Relaxed structures: P31c Si3N4(10-10) on P63/mmc AgCoO2(10-14)

2 cells of Si3N4(10-10) on 2 of AgCoO2(10-14), with [0001] along [1-210]; the film is strained by +1.6% and +1.6% in the plane and −1.0% along its normal. The learned potential PET-MAD placed the film on the substrate, for up to three pairs of terminations. DFT then relaxed up to 6 Å on each side of the interface, with the rest of the substrate held and the rest of the film rigid, and the same atoms of each slab alone.

The interface (48 Ag, 48 Co, 96 N, 96 O and 72 Si atoms), relaxed in r2SCAN+rVV10:
360
Lattice="5.7059 0 0 0 15.7335 0 0 0 57.6" pbc="T T F"
Ag 2.852 9.561 7.177
Ag 5.704 9.561 7.177
O 2.849 14.45 7.215
O 5.702 14.45 7.215
O 2.851 5.251 8.31
O 5.704 5.251 8.31
O 2.851 7.682 8.33
O 5.704 7.682 8.33
Co 1.426 14.442 8.273
Co 4.279 14.442 8.273
Co 1.425 6.412 8.424
Co 4.278 6.412 8.424
Ag 1.426 11.273 8.737
Ag 4.279 11.273 8.737
O 1.425 0.362 9.004
O 4.278 0.362 9.004
Ag 2.849 3.556 9.492
Ag 5.702 3.556 9.492
O 2.851 14.146 9.559
O 5.704 14.146 9.559
Co 2.851 0.183 10.207
Co 5.704 0.183 10.207
O 1.425 6.845 10.199
O 4.278 6.845 10.199
Co 2.851 8.102 10.193
Co 5.704 8.102 10.193
O 1.425 9.342 10.229
O 4.278 9.342 10.229
Ag 2.851 12.504 10.838
Ag 5.704 12.504 10.838
O 2.852 1.973 10.851
O 5.705 1.973 10.851
Ag 1.423 5.138 11.445
Ag 4.275 5.138 11.445
O 1.425 15.723 11.459
O 4.278 15.723 11.459
Co 1.425 1.762 12.099
Co 4.278 1.762 12.099
O 0.001 8.389 12.069
O 2.854 8.389 12.069
Co 1.426 9.634 12.095
Co 4.279 9.634 12.095
O 0.001 10.888 12.138
O 2.854 10.888 12.138
O 1.426 3.535 12.786
O 4.279 3.535 12.786
Ag 1.424 14.081 12.75
Ag 4.277 14.081 12.75
O 0 1.537 13.338
O 2.853 1.537 13.338
Ag 0 6.734 13.377
Ag 2.853 6.734 13.377
Co 0 3.318 14.018
Co 2.853 3.318 14.018
O 1.427 9.921 13.979
O 4.279 9.921 13.979
Co 0 11.185 14.018
Co 2.853 11.185 14.018
O 1.427 12.448 14.056
O 4.279 12.448 14.056
O 0 5.099 14.697
O 2.853 5.099 14.697
Ag 0 15.635 14.659
Ag 2.853 15.635 14.659
O 1.427 3.089 15.261
O 4.279 3.089 15.261
Ag 1.427 8.286 15.299
Ag 4.279 8.286 15.299
Co 1.427 4.87 15.94
Co 4.279 4.87 15.94
O 0 11.473 15.902
O 2.853 11.473 15.902
Co 1.427 12.737 15.94
Co 4.279 12.737 15.94
O 0 14 15.979
O 2.853 14 15.979
Ag 1.427 1.454 16.581
Ag 4.279 1.454 16.581
O 1.427 6.651 16.62
O 4.279 6.651 16.62
O 0 4.641 17.183
O 2.853 4.641 17.183
Ag 0 9.838 17.222
Ag 2.853 9.838 17.222
O 1.427 13.025 17.824
O 4.279 13.025 17.824
Co 0 6.422 17.863
Co 2.853 6.422 17.863
Co 0 14.288 17.863
Co 2.853 14.288 17.863
O 1.427 15.552 17.901
O 4.279 15.552 17.901
Ag 0 3.006 18.504
Ag 2.853 3.006 18.504
O 0 8.202 18.542
O 2.853 8.202 18.542
O 1.427 6.193 19.106
O 4.279 6.193 19.106
Ag 1.427 11.39 19.144
Ag 4.279 11.39 19.144
O 0 14.577 19.747
O 2.853 14.577 19.747
Co 1.427 0.107 19.785
Co 4.279 0.107 19.785
O 0 1.37 19.824
O 2.853 1.37 19.824
Co 1.427 7.974 19.785
Co 4.279 7.974 19.785
Ag 1.427 4.558 20.426
Ag 4.279 4.558 20.426
O 1.427 9.754 20.465
O 4.279 9.754 20.465
O 0 7.745 21.028
O 2.853 7.745 21.028
Ag 0 12.942 21.067
Ag 2.853 12.942 21.067
O 1.427 0.396 21.669
O 4.279 0.396 21.669
Co 0 1.659 21.708
Co 2.853 1.659 21.708
O 1.427 2.922 21.746
O 4.279 2.922 21.746
Co 0 9.526 21.708
Co 2.853 9.526 21.708
Ag 0 6.11 22.348
Ag 2.853 6.11 22.348
O 0 11.306 22.387
O 2.853 11.306 22.387
O 1.427 9.297 22.951
O 4.279 9.297 22.951
Ag 1.427 14.494 22.989
Ag 4.279 14.494 22.989
O 0 1.947 23.591
O 2.853 1.947 23.591
Co 1.427 3.211 23.63
Co 4.279 3.211 23.63
Co 1.427 11.078 23.63
Co 4.279 11.078 23.63
O 0 4.474 23.669
O 2.853 4.474 23.669
Ag 1.427 7.662 24.271
Ag 4.279 7.662 24.271
O 1.427 12.858 24.309
O 4.279 12.858 24.309
Ag 0.01 0.315 24.923
Ag 2.863 0.315 24.922
O 0.001 10.823 24.862
O 2.852 10.826 24.861
O 1.414 3.552 25.513
O 4.266 3.55 25.519
Co 2.837 4.796 25.545
Co 5.689 4.794 25.549
Co 0.011 12.581 25.543
Co 2.859 12.582 25.542
O 1.405 6.053 25.577
O 4.263 6.054 25.584
O 0.03 14.347 26.158
O 2.882 14.348 26.157
Ag 2.828 9.281 26.273
Ag 5.687 9.283 26.286
O 1.437 12.322 26.801
O 4.291 12.332 26.79
Ag 1.44 1.984 26.857
Ag 4.291 1.978 26.863
O 2.824 5.097 27.402
O 5.671 5.093 27.412
Co 1.46 14.13 27.396
Co 4.314 14.13 27.394
Co 1.391 6.336 27.451
Co 4.243 6.337 27.457
O 2.814 7.635 27.578
O 5.66 7.647 27.609
O 1.486 0.217 27.918
O 4.34 0.21 27.933
Ag 4.232 10.862 28.326
Ag 1.379 10.797 28.411
O 0.042 13.978 28.601
O 2.892 13.979 28.599
Ag 2.81 3.43 29.039
Co 2.923 0 29.135
Ag 0.001 3.372 29.058
Co 0.057 15.728 29.136
O 1.387 6.536 29.281
O 4.222 6.567 29.32
Co 5.648 7.707 29.518
Co 2.806 7.767 29.482
O 1.371 8.905 29.91
O 4.12 9.249 29.86
O 1.51 0.047 30.266
O 4.337 15.619 30.341
Ag 1.375 5.147 30.798
Ag 4.24 5.135 30.799
Si 4.082 9.908 31.458
Si 1.238 8.637 31.638
Si 1.33 0.455 31.844
Si 4.56 0.297 31.937
N 0.02 1.616 31.909
N 0.857 7.016 32.033
N 0 9.742 31.97
N 2.785 9.086 32.215
N 4.027 11.529 32.18
N 2.931 0.765 32.38
N 4.207 3.917 32.395
N 1.371 3.96 32.432
N 0.231 14.934 32.39
N 1.172 12.351 32.694
Si 5.649 3.107 32.779
Si 5.639 11.226 32.873
Si 2.807 4.115 33.332
Si 2.752 12.037 33.288
Si 1.008 13.982 33.646
Si 1.12 6.566 33.767
Si 2.785 9.077 33.987
N 2.759 13.636 34.027
Si 2.787 1.12 34.091
N 2.677 5.754 34.054
N 1.326 8.218 34.403
N 1.362 0.29 34.505
N 4.264 0.336 34.548
N 2.809 2.811 34.507
N 5.653 2.803 34.502
N 4.19 8.22 34.49
N 2.762 10.723 34.49
N 5.588 10.697 34.529
N 5.535 5.739 34.665
N 5.47 13.501 34.777
Si 3.978 6.54 34.963
Si 5.63 9.049 35.035
Si 3.988 14.399 35.007
Si 0.01 1.151 35.08
Si 5.649 4.185 35.544
Si 5.597 12.005 35.64
Si 2.795 3.179 36.186
Si 2.768 11.039 36.185
N 4.195 4.144 36.542
N 1.342 4.082 36.578
N 1.327 11.927 36.596
N 4.162 11.963 36.615
N 3.69 6.781 36.67
N 3.669 14.645 36.693
N 5.528 1.137 36.807
N 5.534 8.988 36.775
N 2.684 1.67 37.083
N 2.684 9.537 37.083
Si 3.979 0.511 37.336
Si 3.979 8.378 37.336
Si 3.976 5.414 37.721
Si 3.976 13.281 37.721
Si 1.125 1.481 37.888
Si 1.125 9.348 37.888
Si 1.124 4.444 38.271
Si 1.124 12.311 38.271
N 5.536 5.605 38.523
N 5.536 13.471 38.523
N 2.671 5.069 38.828
N 2.671 12.935 38.828
N 0.826 2.853 38.914
N 0.826 10.719 38.914
N 4.193 0.127 39.022
N 1.333 0.185 39.04
N 4.193 7.993 39.022
N 1.333 8.052 39.04
Si 5.643 7.098 39.427
Si 5.643 14.965 39.427
Si 2.783 0.242 40.016
Si 2.783 8.108 40.016
Si 1.142 2.623 40.602
Si 2.785 5.129 40.565
Si 1.142 10.49 40.602
Si 2.785 12.996 40.565
N 2.689 1.801 40.822
N 2.689 9.668 40.822
N 1.34 4.293 41.108
N 4.193 4.29 41.138
N 2.787 6.771 41.125
N 5.643 6.772 41.126
N 1.34 12.16 41.108
N 4.193 12.156 41.138
N 2.787 14.638 41.125
N 5.643 14.639 41.126
N 5.541 1.802 41.428
N 5.541 9.668 41.428
Si 3.994 2.623 41.65
Si 5.635 5.129 41.684
Si 3.994 10.49 41.65
Si 5.635 12.996 41.684
Si 5.634 0.243 42.235
Si 5.634 8.11 42.235
Si 2.787 7.098 42.822
Si 2.787 14.965 42.822
N 1.338 0.125 43.228
N 4.183 0.188 43.209
N 1.338 7.992 43.228
N 4.183 8.055 43.209
N 3.677 2.853 43.337
N 3.677 10.72 43.337
N 5.525 5.069 43.421
N 5.525 12.936 43.421
N 2.684 5.603 43.725
N 2.684 13.47 43.725
Si 3.979 4.445 43.977
Si 3.979 12.311 43.977
Si 3.976 1.481 44.363
Si 3.976 9.348 44.363
Si 1.125 5.414 44.53
Si 1.125 13.281 44.53
Si 1.124 0.51 44.913
Si 1.124 8.377 44.913
N 5.536 1.671 45.165
N 5.536 9.538 45.165
N 2.671 1.135 45.47
N 2.671 9.002 45.47
N 1.338 4.114 45.63
N 0.826 6.786 45.556
N 1.338 11.98 45.63
N 0.826 14.653 45.556
N 4.185 4.085 45.655
N 4.185 11.952 45.655
Si 5.639 3.196 46.024
Si 5.639 11.063 46.024
Si 2.757 4.189 46.636
Si 2.757 12.056 46.636
Si 2.742 1.215 47.189
Si 2.742 9.082 47.189
Si 1.114 6.536 47.293
Si 1.114 14.403 47.293
N 2.625 5.646 47.588
N 2.625 13.513 47.588
N 1.295 0.378 47.712
N 2.73 2.854 47.705
N 5.663 2.876 47.695
N 1.295 8.244 47.712
N 2.73 10.721 47.705
N 5.663 10.743 47.695
N 4.072 0.535 48.015
N 4.072 8.401 48.015
Si 5.599 1.24 48.158
N 5.565 5.746 48.203
Si 5.599 9.107 48.158
N 5.565 13.613 48.203
Si 5.655 4.161 48.87
Si 3.854 5.894 48.89
Si 5.655 12.027 48.87
Si 3.854 13.761 48.89
Si 2.841 3.277 49.369
Si 2.841 11.144 49.369
N 4.124 4.281 49.609
N 4.124 12.148 49.609
Si 3.833 0.477 49.825
Si 3.833 8.344 49.825
N 5.475 1.196 49.987
N 1.216 3.678 49.967
N 5.475 9.063 49.987
N 1.216 11.545 49.967
N 3.428 6.834 50.18
N 3.428 14.7 50.18
N 2.751 1.751 50.291
N 2.751 9.618 50.291
Si 1.102 2.046 50.413
Si 1.102 9.913 50.413

The slab of P63/mmc AgCoO2(10-14) alone (48 Ag, 48 Co and 96 O atoms), relaxed in r2SCAN+rVV10:
192
Lattice="5.7059 0 0 0 15.7335 0 0 0 38.4" pbc="T T F"
Ag 2.852 9.561 7.573
Ag 5.704 9.561 7.573
O 2.849 14.45 7.61
O 5.702 14.45 7.61
O 2.851 5.251 8.706
O 5.704 5.251 8.706
O 2.851 7.682 8.726
O 5.704 7.682 8.726
Co 1.426 14.442 8.669
Co 4.279 14.442 8.669
Co 1.425 6.412 8.819
Co 4.278 6.412 8.819
Ag 1.426 11.273 9.132
Ag 4.279 11.273 9.132
O 1.425 0.362 9.4
O 4.278 0.362 9.4
Ag 2.849 3.556 9.887
Ag 5.702 3.556 9.887
O 2.851 14.146 9.954
O 5.704 14.146 9.954
Co 2.851 0.183 10.602
Co 5.704 0.183 10.602
O 1.425 6.845 10.595
O 4.278 6.845 10.595
Co 2.851 8.102 10.589
Co 5.704 8.102 10.589
O 1.425 9.342 10.624
O 4.278 9.342 10.624
O 2.852 1.973 11.247
O 5.705 1.973 11.247
Ag 2.851 12.504 11.233
Ag 5.704 12.504 11.233
Ag 1.423 5.138 11.841
Ag 4.275 5.138 11.841
O 1.425 15.723 11.854
O 4.278 15.723 11.854
Co 1.425 1.762 12.494
Co 4.278 1.762 12.494
O 0.001 8.389 12.464
O 2.854 8.389 12.464
Co 1.426 9.634 12.491
Co 4.279 9.634 12.491
O 0.001 10.888 12.534
O 2.854 10.888 12.534
Ag 1.424 14.081 13.146
Ag 4.277 14.081 13.146
O 1.426 3.535 13.181
O 4.279 3.535 13.181
O 0 1.537 13.734
O 2.853 1.537 13.734
Ag 0 6.734 13.773
Ag 2.853 6.734 13.773
Co 0 3.318 14.413
Co 2.853 3.318 14.413
O 1.427 9.921 14.375
O 4.279 9.921 14.375
Co 0 11.185 14.413
Co 2.853 11.185 14.413
O 1.427 12.448 14.452
O 4.279 12.448 14.452
O 0 5.099 15.093
O 2.853 5.099 15.093
Ag 0 15.635 15.054
Ag 2.853 15.635 15.054
O 1.427 3.089 15.656
O 4.279 3.089 15.656
Ag 1.427 8.286 15.695
Ag 4.279 8.286 15.695
Co 1.427 4.87 16.336
Co 4.279 4.87 16.336
O 0 11.473 16.297
O 2.853 11.473 16.297
Co 1.427 12.737 16.336
Co 4.279 12.737 16.336
O 0 14 16.374
O 2.853 14 16.374
Ag 1.427 1.454 16.977
Ag 4.279 1.454 16.977
O 1.427 6.651 17.015
O 4.279 6.651 17.015
O 0 4.641 17.579
O 2.853 4.641 17.579
Ag 0 9.838 17.617
Ag 2.853 9.838 17.617
O 1.427 13.025 18.22
O 4.279 13.025 18.22
Co 0 6.422 18.258
Co 2.853 6.422 18.258
Co 0 14.288 18.258
Co 2.853 14.288 18.258
O 1.427 15.552 18.297
O 4.279 15.552 18.297
Ag 0 3.006 18.899
Ag 2.853 3.006 18.899
O 0 8.202 18.938
O 2.853 8.202 18.938
O 1.427 6.193 19.501
O 4.279 6.193 19.501
Ag 1.427 11.39 19.54
Ag 4.279 11.39 19.54
O 0 14.577 20.142
O 2.853 14.577 20.142
Co 1.427 0.107 20.181
Co 4.279 0.107 20.181
O 0 1.37 20.219
O 2.853 1.37 20.219
Co 1.427 7.974 20.181
Co 4.279 7.974 20.181
Ag 1.427 4.558 20.822
Ag 4.279 4.558 20.822
O 1.427 9.754 20.86
O 4.279 9.754 20.86
O 0 7.745 21.424
O 2.853 7.745 21.424
Ag 0 12.942 21.462
Ag 2.853 12.942 21.462
O 1.427 0.396 22.065
O 4.279 0.396 22.065
Co 0 1.659 22.103
Co 2.853 1.659 22.103
O 1.427 2.922 22.142
O 4.279 2.922 22.142
Co 0 9.526 22.103
Co 2.853 9.526 22.103
Ag 0 6.11 22.744
Ag 2.853 6.11 22.744
O 0 11.306 22.782
O 2.853 11.306 22.782
O 1.427 9.297 23.346
O 4.279 9.297 23.346
Ag 1.427 14.494 23.385
Ag 4.279 14.494 23.385
O 0 1.947 23.987
O 2.853 1.947 23.987
Co 1.427 3.211 24.026
Co 4.279 3.211 24.026
Co 1.427 11.078 24.026
Co 4.279 11.078 24.026
O 0 4.474 24.064
O 2.853 4.474 24.064
Ag 1.427 7.662 24.666
Ag 4.279 7.662 24.666
O 1.427 12.858 24.705
O 4.279 12.858 24.705
O 0 10.853 25.255
O 2.853 10.853 25.255
Ag 0.008 0.34 25.353
Ag 2.861 0.34 25.353
O 1.416 3.498 25.912
O 4.269 3.498 25.912
Co 2.839 4.748 25.935
Co 5.692 4.747 25.935
O 1.411 6.001 25.941
O 4.264 6 25.941
Co 0.007 12.615 25.948
Co 2.86 12.615 25.948
Ag 2.841 9.256 26.605
Ag 5.694 9.256 26.605
O 0.024 14.383 26.61
O 2.877 14.383 26.611
O 1.436 12.373 27.198
O 4.289 12.373 27.198
Ag 1.44 1.97 27.348
Ag 4.293 1.969 27.347
O 2.824 5.054 27.791
O 5.677 5.054 27.79
Co 1.4 6.289 27.809
Co 4.253 6.289 27.809
O 2.824 7.537 27.833
O 5.677 7.537 27.833
Co 1.455 14.157 27.855
Co 4.308 14.157 27.855
O 1.485 0.21 28.491
O 4.337 0.21 28.491
Ag 1.411 10.774 28.595
Ag 4.263 10.774 28.595
O 0.034 13.951 29.053
O 2.886 13.951 29.053
Co 2.817 7.841 29.626
Co 5.67 7.841 29.626
O 1.385 6.555 29.691
O 4.238 6.554 29.691
O 1.389 9.011 29.723
O 4.243 9.011 29.723
Co 0.068 15.642 29.749
Co 2.921 15.642 29.749
Ag 0.343 4.345 29.938
Ag 3.195 4.353 29.948
Ag 1.732 2.147 30.712
Ag 4.584 2.147 30.71
O 1.489 15.657 30.871
O 4.342 15.656 30.871

The interface (48 Ag, 48 Co, 96 N, 96 O and 72 Si atoms), relaxed in r2SCAN+rVV10:
360
Lattice="5.7059 0 0 0 15.7335 0 0 0 57.6" pbc="T T F"
O 2.851 14.414 6.881
O 5.704 14.414 6.881
Ag 1.421 2.047 7.238
Ag 4.274 2.047 7.238
O 2.851 5.332 7.925
O 5.704 5.332 7.925
O 2.851 7.74 8.037
O 5.704 7.74 8.037
Co 1.427 14.366 7.967
Co 4.28 14.366 7.967
Co 1.425 6.502 8.068
Co 4.278 6.502 8.068
Ag 1.422 11.057 8.489
Ag 4.275 11.057 8.489
O 1.426 0.346 8.653
O 4.279 0.346 8.653
Ag 2.848 3.614 9.108
Ag 5.7 3.614 9.108
O 0 14.15 9.26
O 2.853 14.15 9.26
Co 2.851 0.192 9.886
Co 5.704 0.192 9.886
O 1.426 6.84 9.867
O 4.279 6.84 9.867
Co 2.851 8.091 9.868
Co 5.704 8.091 9.868
O 1.425 9.322 9.907
O 4.279 9.322 9.907
O 2.852 1.998 10.519
O 5.705 1.998 10.519
Ag 2.85 12.476 10.484
Ag 5.703 12.476 10.484
Ag 1.422 5.137 11.117
Ag 4.275 5.137 11.117
O 1.426 15.731 11.12
O 4.279 15.731 11.12
Co 1.425 1.774 11.769
Co 4.278 1.774 11.769
O 0.001 8.388 11.761
O 2.854 8.388 11.761
Co 1.425 9.631 11.779
Co 4.278 9.631 11.779
O 0.001 10.883 11.817
O 2.854 10.883 11.817
Ag 1.424 14.07 12.408
Ag 4.277 14.07 12.408
O 1.427 3.539 12.456
O 4.279 3.539 12.456
O 0 1.537 13.012
O 2.853 1.537 13.012
Ag 0 6.734 13.05
Ag 2.853 6.734 13.05
Co 0 3.318 13.691
Co 2.853 3.318 13.691
O 1.427 9.921 13.653
O 4.279 9.921 13.653
Co 0 11.185 13.691
Co 2.853 11.185 13.691
O 1.427 12.448 13.73
O 4.279 12.448 13.73
Ag 0 15.635 14.332
Ag 2.853 15.635 14.332
O 0 5.099 14.371
O 2.853 5.099 14.371
O 1.427 3.089 14.934
O 4.279 3.089 14.934
Ag 1.427 8.286 14.973
Ag 4.279 8.286 14.973
Co 1.427 4.87 15.614
Co 4.279 4.87 15.614
O 0 11.473 15.575
O 2.853 11.473 15.575
Co 1.427 12.737 15.614
Co 4.279 12.737 15.614
O 0 14 15.652
O 2.853 14 15.652
Ag 1.427 1.454 16.255
Ag 4.279 1.454 16.255
O 1.427 6.651 16.293
O 4.279 6.651 16.293
O 0 4.641 16.857
O 2.853 4.641 16.857
Ag 0 9.838 16.895
Ag 2.853 9.838 16.895
Co 0 6.422 17.536
Co 2.853 6.422 17.536
O 1.427 13.025 17.498
O 4.279 13.025 17.498
Co 0 14.288 17.536
Co 2.853 14.288 17.536
O 1.427 15.552 17.575
O 4.279 15.552 17.575
Ag 0 3.006 18.177
Ag 2.853 3.006 18.177
O 0 8.202 18.216
O 2.853 8.202 18.216
O 1.427 6.193 18.779
O 4.279 6.193 18.779
Ag 1.427 11.39 18.818
Ag 4.279 11.39 18.818
O 0 14.577 19.42
O 2.853 14.577 19.42
Co 1.427 0.107 19.459
Co 4.279 0.107 19.459
O 0 1.37 19.497
O 2.853 1.37 19.497
Co 1.427 7.974 19.459
Co 4.279 7.974 19.459
Ag 1.427 4.558 20.1
Ag 4.279 4.558 20.1
O 1.427 9.754 20.138
O 4.279 9.754 20.138
O 0 7.745 20.702
O 2.853 7.745 20.702
Ag 0 12.942 20.74
Ag 2.853 12.942 20.74
O 1.427 0.396 21.343
O 4.279 0.396 21.343
Co 0 1.659 21.381
Co 2.853 1.659 21.381
O 1.427 2.922 21.42
O 4.279 2.922 21.42
Co 0 9.526 21.381
Co 2.853 9.526 21.381
Ag 0 6.11 22.022
Ag 2.853 6.11 22.022
O 0 11.306 22.061
O 2.853 11.306 22.061
O 1.427 9.297 22.624
O 4.279 9.297 22.624
Ag 1.427 14.494 22.663
Ag 4.279 14.494 22.663
O 0 1.947 23.265
O 2.853 1.947 23.265
Co 1.427 3.211 23.304
Co 4.279 3.211 23.304
O 0 4.474 23.342
O 2.853 4.474 23.342
Co 1.427 11.078 23.304
Co 4.279 11.078 23.304
Ag 1.427 7.662 23.944
Ag 4.279 7.662 23.944
O 1.427 12.858 23.983
O 4.279 12.858 23.983
O 0 10.888 24.537
O 2.852 10.886 24.542
Ag 2.849 0.387 24.648
Ag 5.694 0.391 24.651
O 1.442 3.434 25.211
O 4.291 3.43 25.214
Co 0.019 4.694 25.237
Co 2.869 4.694 25.22
O 1.444 5.949 25.224
O 4.301 5.941 25.199
Co 2.849 12.681 25.203
Co 5.694 12.678 25.2
Ag 2.884 9.239 25.841
Ag 5.703 9.249 25.845
O 2.839 14.477 25.916
O 5.667 14.476 25.918
O 1.41 12.489 26.404
O 4.271 12.466 26.411
Ag 1.434 1.895 26.765
Ag 4.279 1.9 26.805
O 0.054 7.471 26.997
O 2.904 7.504 27.026
O 0.053 4.97 27.131
O 2.877 5.003 27.09
Co 4.322 6.241 27.063
Co 1.476 6.252 27.092
Co 1.374 14.197 27.152
Co 4.268 14.161 27.175
Ag 1.441 10.862 27.629
Ag 4.313 10.969 27.831
O 4.258 0.117 28.113
O 1.348 0.164 28.1
O 2.796 13.765 28.264
O 5.689 13.801 28.361
O 1.431 9.1 28.65
O 4.324 6.713 28.831
Co 0.056 7.854 28.759
O 4.446 9.136 28.751
Ag 0.191 3.361 28.863
Ag 3.15 4.038 28.926
Co 2.932 8 28.859
O 1.517 6.679 28.951
Co 2.809 15.362 29.184
Co 5.625 15.386 29.354
Ag 1.905 12.472 29.867
O 5.541 1.349 30.262
O 1.391 14.698 30.385
Ag 0.718 10.156 30.475
N 2.809 1.095 30.597
N 3.971 11.545 30.604
N 4.172 3.571 30.722
N 2.929 8.793 30.681
N 3.985 14.443 30.851
Si 4.226 1.89 31.06
Si 3.995 9.992 31.21
N 4.317 6.387 31.318
Si 2.567 15.347 31.372
Si 3.103 7.391 31.533
Si 4.134 12.915 31.651
Si 4.262 4.825 31.82
Si 1.288 11.821 32.338
N 5.53 12.704 32.743
Si 1.425 3.891 32.818
N 2.71 12.747 32.767
N 4.144 1.794 32.937
N 5.666 4.693 32.876
N 2.818 4.771 32.935
N 2.22 7.518 32.978
N 4.043 9.747 32.977
N 2.198 15.41 33.019
N 1.277 2.33 33.349
N 1.216 10.301 33.314
Si 2.626 1.228 33.59
Si 2.5 9.149 33.596
Si 2.552 6.146 33.993
Si 2.51 13.993 33.956
Si 5.365 2.156 34.097
Si 5.352 10.102 34.098
Si 5.37 5.156 34.538
Si 5.354 13.049 34.455
N 4.097 6.329 34.791
N 4.067 14.194 34.766
N 5.083 3.55 35.144
N 1.22 5.795 35.068
N 5.068 11.458 35.132
N 1.2 13.652 35.057
N 2.792 0.902 35.289
N 5.608 0.893 35.273
N 2.742 8.737 35.268
N 5.582 8.794 35.254
Si 4.196 7.844 35.668
Si 4.206 15.685 35.666
Si 1.349 0.973 36.247
Si 1.321 8.845 36.252
Si 5.391 3.35 36.834
Si 1.328 5.856 36.797
Si 5.391 11.216 36.834
Si 1.328 13.723 36.797
N 1.232 2.528 37.054
N 1.232 10.395 37.054
N 5.589 5.02 37.34
N 5.589 12.887 37.34
N 2.737 5.016 37.37
N 1.331 7.498 37.357
N 4.187 7.499 37.358
N 2.737 12.883 37.37
N 1.331 15.364 37.357
N 4.187 15.365 37.358
N 4.085 2.528 37.661
N 4.085 10.395 37.661
Si 2.538 3.35 37.882
Si 4.178 5.856 37.916
Si 2.538 11.217 37.882
Si 4.178 13.723 37.916
Si 4.178 0.97 38.467
Si 4.178 8.836 38.467
Si 1.331 7.825 39.055
Si 1.331 15.692 39.055
N 2.726 0.915 39.442
N 2.726 8.781 39.442
N 5.588 0.852 39.46
N 5.588 8.719 39.46
N 2.221 3.58 39.569
N 2.221 11.447 39.569
N 4.069 5.796 39.653
N 4.069 13.663 39.653
N 1.227 6.33 39.957
N 1.227 14.197 39.957
Si 2.522 5.171 40.21
Si 2.522 13.038 40.21
Si 2.519 2.208 40.595
Si 2.519 10.074 40.595
Si 5.374 6.141 40.762
Si 5.374 14.008 40.762
Si 5.373 1.237 41.145
Si 5.373 9.104 41.145
N 4.08 2.398 41.397
N 4.08 10.265 41.397
N 1.214 1.862 41.702
N 1.214 9.729 41.702
N 5.076 7.513 41.788
N 5.076 15.38 41.788
N 2.737 4.787 41.895
N 5.582 4.845 41.913
N 2.737 12.653 41.895
N 5.582 12.712 41.913
Si 4.186 3.891 42.301
Si 4.186 11.758 42.301
Si 1.327 4.902 42.89
Si 1.327 12.769 42.89
Si 1.328 1.923 43.439
Si 1.328 9.789 43.439
Si 5.391 7.283 43.476
Si 5.391 15.15 43.476
N 1.232 6.461 43.696
N 1.232 14.328 43.696
N 2.737 1.083 44.012
N 5.589 1.087 43.982
N 1.331 3.564 43.999
N 4.187 3.565 44
N 2.737 8.95 44.012
N 5.589 8.954 43.982
N 1.331 11.431 43.999
N 4.187 11.432 44
N 4.085 6.462 44.302
N 4.085 14.329 44.302
Si 2.538 7.283 44.524
Si 2.538 15.15 44.524
Si 4.178 1.923 44.558
Si 4.178 9.79 44.558
Si 4.178 4.903 45.108
Si 4.178 12.77 45.108
Si 1.317 3.893 45.684
Si 1.317 11.759 45.684
N 2.712 4.848 46.072
N 5.568 4.768 46.113
N 5.568 12.635 46.113
N 2.712 12.715 46.072
N 2.224 7.525 46.212
N 2.224 15.392 46.212
N 4.085 1.871 46.304
N 4.085 9.738 46.304
N 1.222 2.402 46.583
N 1.222 10.269 46.583
Si 2.513 1.272 46.83
Si 2.513 9.139 46.83
Si 2.461 6.126 47.219
Si 2.461 13.992 47.219
Si 5.409 2.192 47.441
Si 5.409 10.059 47.441
Si 5.368 5.116 47.801
Si 5.368 12.982 47.801
N 4.046 6.278 48.043
N 4.046 14.145 48.043
N 1.191 5.768 48.313
N 1.191 13.635 48.313
Si 4.208 0.004 48.545
N 5.662 0.796 48.497
N 2.799 0.915 48.494
N 5.117 3.546 48.484
Si 4.208 7.871 48.545
N 5.662 8.662 48.497
N 2.799 8.782 48.494
N 5.117 11.413 48.484
Si 1.45 0.913 49.686
Si 1.45 8.78 49.686
Si 0.221 3.535 50.043
Si 0.221 11.402 50.043
Si 1.106 6.064 50.063
Si 1.106 13.931 50.063
N 1.259 2.375 50.405
N 1.259 10.242 50.405
N 1.73 7.437 50.603
N 1.73 15.303 50.603
N 0.067 5.016 50.73
N 0.067 12.883 50.73
